Relaxed surfaces of Ti2PbC (P63/mmc)

Miller indices refer to the conventional cell with roughly a = 3.2 Å, c = 13.8 Å. A slab's termination, or an adsorbate's site, needn't be the most stable one. Unless it was free, the lattice is the bulk crystal's, which may come from another functional.

A (0001) slab (2 C, 2 Pb and 4 Ti atoms), relaxed in r2SCAN with the first 3 atoms held:
8
Lattice="3.2156 0 0 -1.6078 2.7848 0 0 0 26.2167" pbc="T T F"
C 0 0 10.83
Ti 0 1.857 11.907
Pb 1.608 0.928 14.31
Pb 0 1.857 7.129
Ti 1.608 0.928 9.739
Ti 0 1.857 16.713
C 0 0 17.827
Ti 1.608 0.928 18.855

A (0001) slab (8 C, 8 Pb and 16 Ti atoms), relaxed in r2SCAN:
32
Lattice="3.2156 0 0 0 11.1391 0 0 0 28.6195" pbc="T T F"
Pb 0 7.282 7.24
Pb 1.608 10.372 7.213
Ti 0 3.768 9.74
Ti 1.608 0.845 9.76
Ti 1.608 6.544 9.766
Ti 0 9.268 9.753
C 1.608 2.793 10.719
C 0 5.576 10.827
C 0 11.123 10.846
C 1.608 8.347 10.856
Ti 0 1.874 11.862
Ti 1.608 4.642 11.893
Ti 0 7.416 11.942
Ti 1.608 10.194 11.93
Pb 1.608 0.928 14.286
Pb 0 3.71 14.283
Pb 1.608 6.498 14.334
Pb 0 9.28 14.336
Ti 0 1.846 16.677
Ti 1.608 4.625 16.69
Ti 1.608 10.211 16.727
Ti 0 7.443 16.758
C 0 0.006 17.792
C 1.608 2.778 17.763
C 0 5.554 17.773
C 1.608 8.363 17.901
Ti 1.608 0.974 18.853
Ti 0 3.698 18.866
Ti 1.608 6.415 18.86
Ti 0 9.338 18.879
Pb 0 1.713 21.379
Pb 1.608 4.802 21.407
